Relaxed structures: Fdd2 Ag2O3(010) on R-3c LaAlO3(11-20)

4 cells of Ag2O3(010) on 2 of LaAlO3(11-20), with [001] along [2-201]; the film is strained by +4.4% and +1.9% in the plane and −2.9% along its normal. The learned potential PET-MAD placed the film on the substrate, for up to three pairs of terminations. DFT then relaxed up to 6 Å on each side of the interface, with the rest of the substrate held and the rest of the film rigid, and the same atoms of each slab alone.

The interface (56 Ag, 28 Al, 28 La and 168 O atoms), relaxed in r2SCAN+rVV10:
280
Lattice="-0.0204 7.5582 0 -10.6788 0 0 0 0 53.76" pbc="T T F"
O -9.022 0.021 6.844
O -3.682 0.021 6.844
O -9.048 3.772 6.888
O -3.709 3.772 6.888
O -5.52 5.679 7.691
O -0.18 5.679 7.691
La -8.076 1.896 7.831
La -2.736 1.896 7.831
La -8.083 5.682 7.812
La -2.744 5.682 7.812
O -5.452 1.883 7.857
O -0.112 1.883 7.857
Al -10.53 7.535 7.935
Al -5.19 7.535 7.935
Al -10.54 3.81 7.958
Al -5.201 3.81 7.958
O -6.767 3.824 9.04
O -1.428 3.824 9.04
O -6.718 7.517 9.119
O -1.378 7.517 9.119
O -9.489 3.871 9.429
O -4.15 3.871 9.429
O -9.435 7.45 9.361
O -4.096 7.45 9.361
O -8.032 1.891 10.431
O -2.693 1.891 10.431
Al -8.014 0.006 10.556
Al -2.675 0.006 10.556
La -5.359 1.877 10.559
La -0.02 1.877 10.559
Al -8.011 3.773 10.555
Al -2.672 3.773 10.555
La -5.397 5.689 10.583
La -0.058 5.689 10.583
O -7.969 5.666 10.674
O -2.629 5.666 10.674
O -6.587 3.672 11.798
O -1.248 3.672 11.798
O -9.346 0.093 11.909
O -6.683 0.099 11.903
O -4.007 0.093 11.909
O -1.344 0.099 11.903
O -9.243 3.693 12.018
O -3.903 3.693 12.018
O -5.355 5.669 13.083
O -0.015 5.669 13.083
Al -5.339 0 13.233
Al 0 0 13.233
La -8.014 1.89 13.233
La -2.675 1.89 13.233
Al -5.35 3.779 13.233
Al -0.01 3.779 13.233
La -8.024 5.669 13.233
La -2.685 5.669 13.233
O -5.345 1.89 13.384
O -0.005 1.89 13.384
O -6.76 3.885 14.495
O -1.42 3.885 14.495
O -9.289 7.452 14.495
O -3.95 7.452 14.495
O -9.43 3.885 14.646
O -4.09 3.885 14.646
O -6.619 7.452 14.646
O -1.28 7.452 14.646
O -8.014 1.89 15.757
O -2.675 1.89 15.757
Al -8.009 0 15.908
Al -2.67 0 15.908
La -5.345 1.89 15.908
La -0.005 1.89 15.908
Al -8.019 3.779 15.908
Al -2.68 3.779 15.908
La -5.355 5.669 15.908
La -0.015 5.669 15.908
O -8.024 5.669 16.058
O -2.685 5.669 16.058
O -9.419 0.106 17.17
O -4.08 0.106 17.17
O -6.609 3.673 17.17
O -1.27 3.673 17.17
O -6.75 0.106 17.32
O -1.41 0.106 17.32
O -9.279 3.673 17.32
O -3.939 3.673 17.32
O -5.355 5.669 18.432
O -0.015 5.669 18.432
Al -5.339 0 18.583
Al 0 0 18.583
La -8.014 1.89 18.583
La -2.675 1.89 18.583
Al -5.35 3.779 18.583
Al -0.01 3.779 18.583
La -8.024 5.669 18.583
La -2.685 5.669 18.583
O -5.345 1.89 18.733
O -0.005 1.89 18.733
O -9.251 7.426 19.816
O -3.899 7.436 19.769
O -6.699 3.86 19.939
O -4.004 3.906 19.884
O -1.342 3.86 19.93
O -9.369 3.92 19.952
O -6.596 7.49 20.054
O -1.235 7.485 20.055
O -8.056 1.896 21.113
O -2.695 1.889 21.075
La -5.356 1.897 21.223
La -5.334 5.641 21.161
La -10.685 5.665 21.248
Al -8.048 0.025 21.3
Al -2.669 0.009 21.271
La -0.059 1.925 21.308
Al -8.063 3.78 21.315
Al -2.681 3.771 21.262
O -2.585 5.677 21.402
O -7.974 5.684 21.459
O -4.221 7.541 22.28
O -9.552 0.056 22.441
O -4.101 3.795 22.39
O -9.444 3.726 22.582
O -6.832 3.621 22.79
O -1.479 3.661 22.764
O -6.926 0.176 22.902
O -1.586 0.173 22.874
Al -5.258 3.721 23.688
O -5.536 5.636 23.657
Al -5.294 7.548 23.664
O -5.226 1.842 23.809
O -0.195 5.724 23.8
Al -0.019 0.045 23.885
Al -0.024 3.803 23.939
O -0.059 1.944 24.049
La -2.656 5.574 23.991
La -8.006 5.799 24.03
La -8.072 2.048 24.256
La -2.654 1.796 24.447
O -3.993 7.31 24.9
O -9.25 0.141 25.042
O -3.982 3.742 24.958
O -9.28 4.126 25.109
O -1.217 3.971 25.707
O -1.186 0.086 25.773
O -6.338 2.237 26.118
O -6.41 5.988 26.138
Ag -10.275 1.125 26.55
Ag -10.336 5.029 26.572
Ag -4.968 7.343 26.627
Ag -4.952 3.632 26.675
O -8.84 2.424 26.858
O -3.458 1.042 27.08
O -8.935 6.3 27.114
O -3.486 4.823 27.262
Ag -2.068 3.479 27.593
Ag -2.114 7.231 27.58
Ag -7.349 1.547 27.721
Ag -7.405 5.328 27.763
O -0.628 2.024 28.052
O -0.717 5.799 28.106
O -5.944 0.145 28.288
O -5.999 3.916 28.314
O -8.626 1.032 29.224
O -3.243 3.019 29.218
O -3.261 6.831 29.218
O -8.662 4.79 29.259
Ag -10.028 2.48 29.641
Ag -4.675 0.65 29.726
Ag -4.696 4.417 29.736
Ag -10.061 6.265 29.661
O -0.742 3.739 30.212
O -0.758 7.541 30.239
O -6.103 1.871 30.311
O -6.114 5.649 30.325
Ag -2.155 2.52 30.832
Ag -2.173 6.314 30.838
Ag -7.515 0.619 30.858
Ag -7.529 4.396 30.871
O -3.583 1.09 31.311
O -8.927 2.979 31.311
O -3.593 4.869 31.311
O -8.938 6.759 31.311
O -6.251 0.145 32.374
O -0.917 2.034 32.374
O -6.261 3.924 32.374
O -0.927 5.814 32.374
Ag -4.831 1.585 32.825
Ag -10.176 3.474 32.825
Ag -4.841 5.364 32.825
Ag -10.186 7.253 32.825
O -8.748 0.943 33.411
O -3.413 2.833 33.411
O -8.758 4.722 33.411
O -3.424 6.612 33.411
Ag -2.002 1.593 34.004
Ag -7.346 3.483 34.004
Ag -2.012 5.372 34.004
Ag -7.356 7.262 34.004
O -0.6 0.147 34.444
O -5.944 2.036 34.444
O -0.61 3.926 34.444
O -5.954 5.816 34.444
O -3.275 1.091 35.508
O -8.619 2.98 35.508
O -3.285 4.87 35.508
O -8.629 6.759 35.508
Ag -10.008 0.65 35.949
Ag -4.674 2.539 35.949
Ag -10.019 4.429 35.949
Ag -4.684 6.319 35.949
O -6.073 0.001 36.547
O -0.738 1.891 36.547
O -6.083 3.78 36.547
O -0.748 5.67 36.547
Ag -2.159 0.641 37.126
Ag -7.504 2.531 37.126
Ag -2.169 4.42 37.126
Ag -7.514 6.31 37.126
O -8.922 1.09 37.576
O -3.588 2.979 37.576
O -8.932 4.869 37.576
O -3.598 6.759 37.576
O -0.912 0.145 38.639
O -6.256 2.034 38.639
O -0.922 3.924 38.639
O -6.267 5.814 38.639
Ag -10.171 1.585 39.09
Ag -4.836 3.474 39.09
Ag -10.181 5.364 39.09
Ag -4.847 7.253 39.09
O -3.408 0.943 39.676
O -8.753 2.833 39.676
O -3.418 4.722 39.676
O -8.763 6.612 39.676
Ag -7.341 1.593 40.269
Ag -2.007 3.483 40.269
Ag -7.351 5.372 40.269
Ag -2.017 7.262 40.269
O -5.939 0.147 40.709
O -0.605 2.036 40.709
O -5.949 3.926 40.709
O -0.615 5.816 40.709
O -8.614 1.091 41.773
O -3.28 2.98 41.773
O -8.624 4.87 41.773
O -3.29 6.759 41.773
Ag -4.676 0.644 42.227
Ag -10.021 2.534 42.227
Ag -4.686 4.423 42.227
Ag -10.031 6.313 42.227
O -6.102 1.873 42.804
O -0.768 3.763 42.804
O -6.112 5.652 42.804
O -0.778 7.542 42.804
Ag -7.517 0.629 43.4
Ag -2.182 2.519 43.4
Ag -7.527 4.408 43.4
Ag -2.193 6.298 43.4
O -3.59 1.094 43.871
O -8.934 2.983 43.871
O -3.6 4.873 43.871
O -8.944 6.763 43.871
O -6.247 0.086 44.869
O -0.913 1.976 44.869
O -6.258 3.865 44.869
O -0.923 5.755 44.869
Ag -4.884 1.524 45.42
Ag -10.229 3.413 45.42
Ag -4.894 5.303 45.42
Ag -10.239 7.192 45.42
O -8.77 0.803 46.174
O -3.436 2.692 46.174
O -8.78 4.582 46.174
O -3.446 6.471 46.174
Ag -2.071 1.29 46.446
Ag -7.416 3.18 46.446
Ag -2.081 5.069 46.446
Ag -7.426 6.959 46.446
O -6.073 1.854 46.941
O -0.739 3.744 46.941
O -6.083 5.633 46.941
O -0.749 7.523 46.941

The strained slab of Fdd2 Ag2O3(010) alone (56 Ag and 84 O atoms), relaxed in r2SCAN+rVV10:
140
Lattice="-0.0204 7.5582 0 -10.6788 0 0 0 0 34.56" pbc="T T F"
O -6.068 1.917 6.918
O -0.759 3.832 6.905
O -6.072 5.633 6.931
O -0.711 7.5 6.944
Ag -4.784 3.29 7.41
Ag -10.121 5.172 7.399
Ag -4.742 6.968 7.442
Ag -10.073 1.311 7.451
O -3.335 0.772 7.71
O -8.704 2.694 7.726
O -3.391 4.648 7.703
O -8.709 6.506 7.688
Ag -7.253 1.522 8.422
Ag -1.942 3.444 8.411
Ag -7.285 5.303 8.429
Ag -1.927 7.162 8.441
O -5.893 0.107 8.997
O -0.578 2.018 8.988
O -5.938 3.887 9.027
O -0.583 5.754 9.036
O -8.543 1.112 9.977
O -3.217 3.014 9.972
O -8.565 4.899 9.983
O -3.223 6.777 9.988
Ag -4.618 0.626 10.473
Ag -9.965 2.52 10.468
Ag -4.639 4.408 10.48
Ag -9.981 6.293 10.486
O -6.025 1.872 11.047
O -0.692 3.762 11.05
O -6.04 5.66 11.06
O -0.704 7.548 11.056
Ag -7.449 0.645 11.613
Ag -2.117 2.536 11.609
Ag -7.465 4.429 11.617
Ag -2.128 6.317 11.62
O -3.526 1.113 12.082
O -8.87 3.002 12.082
O -3.536 4.892 12.082
O -8.88 6.781 12.082
O -6.194 0.168 13.145
O -0.86 2.057 13.145
O -6.204 3.947 13.145
O -0.87 5.836 13.145
Ag -4.774 1.607 13.596
Ag -10.118 3.497 13.596
Ag -4.784 5.387 13.596
Ag -10.129 7.276 13.596
O -8.69 0.966 14.181
O -3.356 2.855 14.181
O -8.7 4.745 14.181
O -3.366 6.634 14.181
Ag -1.944 1.616 14.774
Ag -7.289 3.505 14.774
Ag -1.954 5.395 14.774
Ag -7.299 7.285 14.774
O -0.542 0.17 15.214
O -5.887 2.059 15.214
O -0.552 3.949 15.214
O -5.897 5.838 15.214
O -3.217 1.113 16.279
O -8.562 3.003 16.279
O -3.228 4.893 16.279
O -8.572 6.782 16.279
Ag -9.951 0.673 16.72
Ag -4.617 2.562 16.72
Ag -9.961 4.452 16.72
Ag -4.627 6.341 16.72
O -6.015 0.024 17.318
O -0.681 1.914 17.318
O -6.025 3.803 17.318
O -0.691 5.693 17.318
Ag -2.102 0.664 17.897
Ag -7.446 2.553 17.897
Ag -2.112 4.443 17.897
Ag -7.456 6.332 17.897
O -8.865 1.113 18.347
O -3.531 3.002 18.347
O -8.875 4.892 18.347
O -3.541 6.781 18.347
O -0.855 0.168 19.41
O -6.199 2.057 19.41
O -0.865 3.947 19.41
O -6.209 5.836 19.41
Ag -10.113 1.607 19.861
Ag -4.779 3.497 19.861
Ag -10.123 5.387 19.861
Ag -4.789 7.276 19.861
O -3.351 0.966 20.446
O -8.695 2.855 20.446
O -3.361 4.745 20.446
O -8.706 6.634 20.446
Ag -7.284 1.616 21.039
Ag -1.949 3.505 21.039
Ag -7.294 5.395 21.039
Ag -1.959 7.285 21.039
O -5.881 0.17 21.479
O -0.547 2.059 21.479
O -5.892 3.949 21.479
O -0.557 5.838 21.479
O -8.557 1.113 22.544
O -3.222 3.003 22.544
O -8.567 4.893 22.544
O -3.233 6.782 22.544
Ag -4.619 0.667 22.998
Ag -9.963 2.557 22.998
Ag -4.629 4.446 22.998
Ag -9.973 6.336 22.998
O -0.7 0.007 23.575
O -6.045 1.896 23.575
O -0.71 3.786 23.575
O -6.055 5.675 23.575
Ag -7.459 0.652 24.171
Ag -2.125 2.541 24.171
Ag -7.47 4.431 24.171
Ag -2.135 6.321 24.171
O -3.532 1.117 24.642
O -8.877 3.006 24.642
O -3.542 4.896 24.642
O -8.887 6.785 24.642
O -6.19 0.109 25.64
O -0.856 1.999 25.64
O -6.2 3.888 25.64
O -0.866 5.778 25.64
Ag -4.827 1.546 26.19
Ag -10.171 3.436 26.19
Ag -4.837 5.325 26.19
Ag -10.181 7.215 26.19
O -8.713 0.826 26.945
O -3.378 2.715 26.945
O -8.723 4.605 26.945
O -3.389 6.494 26.945
Ag -2.014 1.313 27.216
Ag -7.358 3.203 27.216
Ag -2.024 5.092 27.216
Ag -7.368 6.982 27.216
O -6.015 1.877 27.712
O -0.681 3.766 27.712
O -6.026 5.656 27.712
O -0.691 7.545 27.712

The interface (56 Ag, 28 Al, 28 La and 168 O atoms), relaxed in r2SCAN+rVV10:
280
Lattice="-0.0204 7.5582 0 -10.6788 0 0 0 0 53.76" pbc="T T F"
O -7.018 0.018 6.866
O -1.679 0.018 6.866
O -9.016 3.761 6.862
O -3.677 3.761 6.862
La -8.016 1.891 7.83
La -2.677 1.891 7.83
O -10.692 5.671 7.769
La -8.026 5.672 7.789
O -5.353 5.671 7.769
La -2.687 5.672 7.789
O -5.345 1.888 7.894
O -0.005 1.888 7.894
Al -10.479 3.797 7.956
Al -5.139 3.797 7.956
Al -5.572 7.542 7.957
Al -0.233 7.542 7.957
O -6.788 3.825 8.966
O -1.448 3.825 8.966
O -9.264 7.513 8.975
O -3.925 7.513 8.975
O -9.502 3.83 9.465
O -4.162 3.83 9.465
O -6.55 7.504 9.466
O -1.21 7.504 9.466
O -8.012 1.89 10.45
O -2.673 1.89 10.45
Al -8.012 0.007 10.553
Al -2.673 0.007 10.553
La -5.344 1.89 10.556
La -0.005 1.89 10.556
Al -8.017 3.771 10.552
Al -2.678 3.771 10.552
O -8.025 5.668 10.644
La -5.354 5.671 10.577
O -2.686 5.668 10.644
La -0.015 5.671 10.577
O -9.459 0.08 11.769
O -4.12 0.08 11.769
O -6.569 3.7 11.767
O -1.229 3.7 11.767
O -6.806 0.086 12.035
O -1.466 0.086 12.035
O -9.224 3.691 12.035
O -3.884 3.691 12.035
O -5.355 5.669 13.08
O -0.015 5.669 13.08
Al -5.339 0 13.23
Al 0 0 13.23
La -8.014 1.89 13.23
La -2.675 1.89 13.23
Al -5.35 3.779 13.23
Al -0.01 3.779 13.23
La -8.024 5.669 13.23
La -2.685 5.669 13.23
O -5.345 1.89 13.381
O -0.005 1.89 13.381
O -6.76 3.885 14.493
O -1.42 3.885 14.493
O -9.289 7.452 14.493
O -3.95 7.452 14.493
O -9.43 3.885 14.643
O -4.09 3.885 14.643
O -6.619 7.452 14.643
O -1.28 7.452 14.643
O -8.014 1.89 15.755
O -2.675 1.89 15.755
Al -8.009 0 15.905
Al -2.67 0 15.905
La -5.345 1.89 15.905
La -0.005 1.89 15.905
Al -8.019 3.779 15.905
Al -2.68 3.779 15.905
La -5.355 5.669 15.905
La -0.015 5.669 15.905
O -8.024 5.669 16.056
O -2.685 5.669 16.056
O -9.419 0.106 17.167
O -4.08 0.106 17.167
O -6.609 3.673 17.167
O -1.27 3.673 17.167
O -6.75 0.106 17.318
O -1.41 0.106 17.318
O -9.279 3.673 17.318
O -3.939 3.673 17.318
O -5.355 5.669 18.43
O -0.015 5.669 18.43
Al -5.339 0 18.58
Al 0 0 18.58
La -8.014 1.89 18.58
La -2.675 1.89 18.58
Al -5.35 3.779 18.58
Al -0.01 3.779 18.58
La -8.024 5.669 18.58
La -2.685 5.669 18.58
O -5.345 1.89 18.73
O -0.005 1.89 18.73
O -6.789 3.877 19.784
O -9.264 7.423 19.819
O -3.908 7.452 19.793
O -1.421 3.892 19.874
O -9.425 3.904 19.981
O -4.108 3.868 20.036
O -6.583 7.484 20.057
O -1.254 7.454 20.058
O -8.064 1.867 21.081
O -2.661 1.898 21.116
La -5.357 1.883 21.168
La -5.381 5.66 21.188
Al -8.04 0 21.323
Al -2.684 0.002 21.281
La -0.005 1.905 21.266
Al -8.022 3.782 21.256
Al -2.683 3.774 21.317
La -10.663 5.653 21.257
O -7.953 5.686 21.442
O -2.713 5.668 21.452
O -6.527 3.575 22.32
O -9.54 0.04 22.438
O -4.178 0.163 22.374
O -9.302 3.71 22.609
O -1.33 3.696 22.611
O -3.876 3.686 22.849
O -1.584 0.076 22.856
O -6.841 0.229 22.935
O -5.422 5.67 23.633
Al -5.476 3.821 23.723
Al -10.669 3.762 23.846
O -0.178 5.677 23.804
Al -5.27 7.541 23.765
O -0.101 1.891 23.935
Al -0.039 7.55 23.861
La -2.647 5.574 24.03
La -2.622 1.814 24.199
La -8.113 2.004 24.204
O -5.105 1.951 24.24
La -8.004 5.722 24.316
O -6.825 3.775 24.875
O -3.938 7.284 24.946
O -9.334 0.087 25.085
O -9.408 3.95 25.119
O -1.299 3.825 25.603
O -1.278 0.04 25.731
O -6.631 1.12 26.05
O -3.745 3.831 26.121
O -6.244 5.672 26.158
Ag -5.288 2.59 26.283
Ag -10.38 1.028 26.52
Ag -10.405 4.803 26.55
Ag -4.931 7.011 26.71
O -8.839 5.966 26.948
O -8.864 2.163 26.985
O -3.547 0.804 27.256
Ag -2.245 3.135 27.324
Ag -7.367 4.871 27.631
Ag -2.141 7.042 27.589
Ag -7.579 0.919 27.731
O -0.749 1.861 28.017
O -0.781 5.548 28.047
O -5.956 3.411 28.06
O -6.128 7.169 28.322
O -3.308 2.712 29.043
O -8.728 4.43 29.133
O -3.375 6.42 29.134
O -8.827 0.693 29.264
Ag -10.168 2.215 29.601
Ag -4.76 3.997 29.571
Ag -10.143 5.919 29.586
Ag -4.828 0.231 29.699
O -0.872 3.465 30.208
O -6.198 5.191 30.162
O -0.87 7.17 30.174
O -6.227 1.501 30.259
Ag -2.273 2.185 30.734
Ag -7.655 0.276 30.832
Ag -7.624 4 30.76
Ag -2.284 5.928 30.757
O -3.699 0.723 31.233
O -9.043 2.613 31.233
O -3.709 4.502 31.233
O -9.053 6.392 31.233
O -1.033 1.668 32.296
O -6.377 3.557 32.296
O -1.043 5.447 32.296
O -6.387 7.337 32.296
Ag -4.947 1.218 32.748
Ag -10.292 3.108 32.748
Ag -4.957 4.997 32.748
Ag -10.302 6.887 32.748
O -8.863 0.576 33.333
O -3.529 2.466 33.333
O -8.874 4.356 33.333
O -3.539 6.245 33.333
Ag -2.117 1.226 33.926
Ag -7.462 3.116 33.926
Ag -2.127 5.006 33.926
Ag -7.472 6.895 33.926
O -6.06 1.67 34.366
O -0.725 3.559 34.366
O -6.07 5.449 34.366
O -0.736 7.338 34.366
O -3.39 0.724 35.43
O -8.735 2.614 35.43
O -3.401 4.503 35.43
O -8.745 6.393 35.43
Ag -10.124 0.283 35.871
Ag -4.79 2.173 35.871
Ag -10.134 4.062 35.871
Ag -4.8 5.952 35.871
O -0.854 1.524 36.469
O -6.198 3.414 36.469
O -0.864 5.303 36.469
O -6.209 7.193 36.469
Ag -2.275 0.274 37.048
Ag -7.619 2.164 37.048
Ag -2.285 4.053 37.048
Ag -7.629 5.943 37.048
O -9.038 0.723 37.498
O -3.704 2.613 37.498
O -9.048 4.502 37.498
O -3.714 6.392 37.498
O -6.372 1.668 38.561
O -1.038 3.557 38.561
O -6.382 5.447 38.561
O -1.048 7.337 38.561
Ag -10.286 1.218 39.013
Ag -4.952 3.108 39.013
Ag -10.297 4.997 39.013
Ag -4.962 6.887 39.013
O -3.524 0.576 39.598
O -8.868 2.466 39.598
O -3.534 4.356 39.598
O -8.879 6.245 39.598
Ag -7.457 1.226 40.191
Ag -2.122 3.116 40.191
Ag -7.467 5.006 40.191
Ag -2.132 6.895 40.191
O -0.72 1.67 40.631
O -6.065 3.559 40.631
O -0.73 5.449 40.631
O -6.075 7.338 40.631
O -8.73 0.724 41.695
O -3.396 2.614 41.695
O -8.74 4.503 41.695
O -3.406 6.393 41.695
Ag -4.792 0.278 42.149
Ag -10.136 2.167 42.149
Ag -4.802 4.057 42.149
Ag -10.146 5.946 42.149
O -6.218 1.507 42.727
O -0.883 3.396 42.727
O -6.228 5.286 42.727
O -0.893 7.176 42.727
Ag -7.632 0.263 43.322
Ag -2.298 2.152 43.322
Ag -7.643 4.042 43.322
Ag -2.308 5.931 43.322
O -3.705 0.727 43.793
O -9.05 2.617 43.793
O -3.715 4.506 43.793
O -9.06 6.396 43.793
O -1.029 1.609 44.791
O -6.373 3.499 44.791
O -1.039 5.388 44.791
O -6.383 7.278 44.791
Ag -5 1.157 45.342
Ag -10.344 3.046 45.342
Ag -5.01 4.936 45.342
Ag -10.354 6.826 45.342
O -8.886 0.436 46.096
O -3.551 2.326 46.096
O -8.896 4.215 46.096
O -3.562 6.105 46.096
Ag -2.187 0.923 46.368
Ag -7.531 2.813 46.368
Ag -2.197 4.703 46.368
Ag -7.541 6.592 46.368
O -6.188 1.487 46.864
O -0.854 3.377 46.864
O -6.199 5.266 46.864
O -0.864 7.156 46.864

The interface (56 Ag, 28 Al, 28 La and 168 O atoms), relaxed in r2SCAN+rVV10:
280
Lattice="-0.0204 7.5582 0 -10.6788 0 0 0 0 53.76" pbc="T T F"
O -8.99 0.021 6.798
O -3.65 0.021 6.798
O -7.043 3.759 6.8
O -1.704 3.759 6.8
La -8.025 5.67 7.739
O -5.355 5.668 7.694
La -2.686 5.67 7.739
O -0.015 5.668 7.694
O -10.682 1.89 7.826
La -8.014 1.893 7.784
O -5.343 1.89 7.826
La -2.674 1.893 7.784
Al -5.569 3.799 7.888
Al -0.229 3.799 7.888
Al -10.48 7.539 7.888
Al -5.141 7.539 7.888
O -6.774 7.505 8.948
O -1.435 7.505 8.948
O -9.275 3.832 8.953
O -3.936 3.832 8.953
O -6.558 3.844 9.377
O -1.219 3.844 9.377
O -9.491 7.489 9.376
O -4.151 7.489 9.376
O -8.014 1.889 10.385
O -2.675 1.889 10.385
Al -8.024 0.007 10.502
Al -2.685 0.007 10.502
La -5.345 1.892 10.507
La -0.006 1.892 10.507
Al -8.004 3.772 10.503
Al -2.665 3.772 10.503
La -5.355 5.67 10.521
La -0.016 5.67 10.521
O -8.023 5.67 10.608
O -2.683 5.67 10.608
O -6.634 0.082 11.796
O -1.295 0.082 11.796
O -9.393 3.697 11.798
O -4.053 3.697 11.798
O -9.291 0.105 11.906
O -3.952 0.105 11.906
O -6.736 3.671 11.905
O -1.396 3.671 11.905
O -5.355 5.669 13.03
O -0.015 5.669 13.03
Al -5.339 0 13.18
Al 0 0 13.18
La -8.014 1.89 13.18
La -2.675 1.89 13.18
Al -5.35 3.779 13.18
Al -0.01 3.779 13.18
La -8.024 5.669 13.18
La -2.685 5.669 13.18
O -5.345 1.89 13.331
O -0.005 1.89 13.331
O -6.76 3.885 14.443
O -1.42 3.885 14.443
O -9.289 7.452 14.443
O -3.95 7.452 14.443
O -9.43 3.885 14.593
O -4.09 3.885 14.593
O -6.619 7.452 14.593
O -1.28 7.452 14.593
O -8.014 1.89 15.705
O -2.675 1.89 15.705
Al -8.009 0 15.855
Al -2.67 0 15.855
La -5.345 1.89 15.855
La -0.005 1.89 15.855
Al -8.019 3.779 15.855
Al -2.68 3.779 15.855
La -5.355 5.669 15.855
La -0.015 5.669 15.855
O -8.024 5.669 16.006
O -2.685 5.669 16.006
O -9.419 0.106 17.117
O -4.08 0.106 17.117
O -6.609 3.673 17.117
O -1.27 3.673 17.117
O -6.75 0.106 17.268
O -1.41 0.106 17.268
O -9.279 3.673 17.268
O -3.939 3.673 17.268
O -5.355 5.669 18.38
O -0.015 5.669 18.38
Al -5.339 0 18.53
Al 0 0 18.53
La -8.014 1.89 18.53
La -2.675 1.89 18.53
Al -5.35 3.779 18.53
Al -0.01 3.779 18.53
La -8.024 5.669 18.53
La -2.685 5.669 18.53
O -5.345 1.89 18.68
O -0.005 1.89 18.68
O -3.995 3.933 19.848
O -6.713 7.419 19.847
O -9.358 3.869 19.882
O -6.679 3.905 19.918
O -1.334 3.894 19.872
O -4.033 7.433 19.882
O -1.362 7.412 19.853
O -9.384 7.494 19.925
O -2.684 1.89 20.948
O -7.951 1.888 21.061
La -0.046 5.661 21.148
Al -7.971 0.015 21.243
Al -2.636 0.015 21.232
La -10.677 1.928 21.169
La -5.327 1.851 21.193
Al -2.677 3.767 21.227
La -5.311 5.68 21.188
Al -8.056 3.769 21.263
O -8.134 5.678 21.375
O -2.64 5.673 21.443
O -1.23 0.269 22.425
O -4.066 3.635 22.404
O -6.568 7.539 22.412
O -9.425 3.551 22.536
O -3.899 0.14 22.625
O -1.396 3.558 22.631
O -6.833 3.798 22.767
O -9.18 0.228 22.885
O -10.665 5.73 23.537
Al -5.252 3.74 23.695
O -5.263 5.616 23.729
Al -0.116 0.001 23.771
Al -5.335 0.058 23.811
O -5.498 1.909 23.775
Al -0.024 3.822 23.851
La -8.014 5.712 23.895
La -2.69 1.828 24.149
La -2.707 5.652 24.153
O -10.65 1.863 24.328
La -7.979 1.977 24.254
O -6.778 7.393 24.992
O -4.078 3.606 25.055
O -9.341 4.145 25.066
O -1.329 7.303 25.086
O -1.259 4.066 25.268
O -4.072 7.507 25.292
O -6.86 4.961 26.097
O -6.314 1.884 26.243
Ag -5.441 6.357 26.218
Ag -0.194 1.76 26.411
Ag -10.567 5.016 26.409
O -2.21 1.897 26.481
O -8.915 2.075 26.553
Ag -5.101 3.35 26.783
O -9.141 6.163 27.098
O -4.029 4.982 27.263
Ag -7.569 1.13 27.631
Ag -2.686 0.406 27.737
Ag -7.849 4.856 27.759
O -1.037 5.668 27.971
O -0.612 1.219 28.235
O -6.185 7.398 28.208
O -6.4 3.523 28.354
Ag -2.413 4.249 28.408
O -8.918 0.766 29.207
O -3.723 2.864 29.188
O -3.6 6.73 29.193
O -9.108 4.608 29.3
Ag -10.477 6.095 29.648
Ag -5.092 0.394 29.732
Ag -10.345 2.154 29.658
Ag -5.206 4.164 29.806
O -1.2 3.484 29.974
O -6.509 1.619 30.319
O -6.588 5.454 30.331
O -1.178 7.356 30.299
Ag -2.617 2.3 30.832
Ag -7.914 0.389 30.869
Ag -7.993 4.22 30.918
Ag -2.619 6.166 30.875
O -4.026 0.904 31.337
O -9.37 2.794 31.337
O -4.036 4.684 31.337
O -9.38 6.573 31.337
O -1.36 1.849 32.4
O -6.704 3.739 32.4
O -1.37 5.628 32.4
O -6.715 7.518 32.4
Ag -5.274 1.399 32.852
Ag -10.619 3.289 32.852
Ag -5.284 5.178 32.852
Ag -10.629 7.068 32.852
O -9.191 0.757 33.437
O -3.856 2.647 33.437
O -9.201 4.537 33.437
O -3.866 6.426 33.437
Ag -2.444 1.407 34.03
Ag -7.789 3.297 34.03
Ag -2.455 5.187 34.03
Ag -7.799 7.076 34.03
O -6.387 1.851 34.47
O -1.052 3.74 34.47
O -6.397 5.63 34.47
O -1.063 7.52 34.47
O -3.718 0.905 35.534
O -9.062 2.795 35.534
O -3.728 4.684 35.534
O -9.072 6.574 35.534
Ag -10.451 0.464 35.975
Ag -5.117 2.354 35.975
Ag -10.461 4.244 35.975
Ag -5.127 6.133 35.975
O -1.181 1.705 36.573
O -6.526 3.595 36.573
O -1.191 5.484 36.573
O -6.536 7.374 36.573
Ag -2.602 0.456 37.152
Ag -7.946 2.345 37.152
Ag -2.612 4.235 37.152
Ag -7.957 6.124 37.152
O -9.365 0.904 37.602
O -4.031 2.794 37.602
O -9.375 4.684 37.602
O -4.041 6.573 37.602
O -6.699 1.849 38.665
O -1.365 3.739 38.665
O -6.71 5.628 38.665
O -1.375 7.518 38.665
Ag -10.614 1.399 39.116
Ag -5.279 3.289 39.116
Ag -10.624 5.178 39.116
Ag -5.29 7.068 39.116
O -3.851 0.757 39.702
O -9.196 2.647 39.702
O -3.861 4.537 39.702
O -9.206 6.426 39.702
Ag -7.784 1.407 40.295
Ag -2.45 3.297 40.295
Ag -7.794 5.187 40.295
Ag -2.46 7.076 40.295
O -1.047 1.851 40.735
O -6.392 3.74 40.735
O -1.058 5.63 40.735
O -6.402 7.52 40.735
O -9.057 0.905 41.799
O -3.723 2.795 41.799
O -9.067 4.684 41.799
O -3.733 6.574 41.799
Ag -5.119 0.459 42.253
Ag -10.463 2.348 42.253
Ag -5.129 4.238 42.253
Ag -10.474 6.127 42.253
O -6.545 1.688 42.831
O -1.21 3.578 42.831
O -6.555 5.467 42.831
O -1.221 7.357 42.831
Ag -7.96 0.444 43.426
Ag -2.625 2.333 43.426
Ag -7.97 4.223 43.426
Ag -2.635 6.112 43.426
O -4.032 0.908 43.897
O -9.377 2.798 43.897
O -4.043 4.688 43.897
O -9.387 6.577 43.897
O -1.356 1.79 44.895
O -6.701 3.68 44.895
O -1.366 5.569 44.895
O -6.711 7.459 44.895
Ag -5.327 1.338 45.446
Ag -10.671 3.228 45.446
Ag -5.337 5.117 45.446
Ag -10.682 7.007 45.446
O -9.213 0.617 46.2
O -3.879 2.507 46.2
O -9.223 4.396 46.2
O -3.889 6.286 46.2
Ag -2.514 1.105 46.472
Ag -7.859 2.994 46.472
Ag -2.524 4.884 46.472
Ag -7.869 6.773 46.472
O -6.516 1.668 46.967
O -1.181 3.558 46.967
O -6.526 5.448 46.967
O -1.192 7.337 46.967
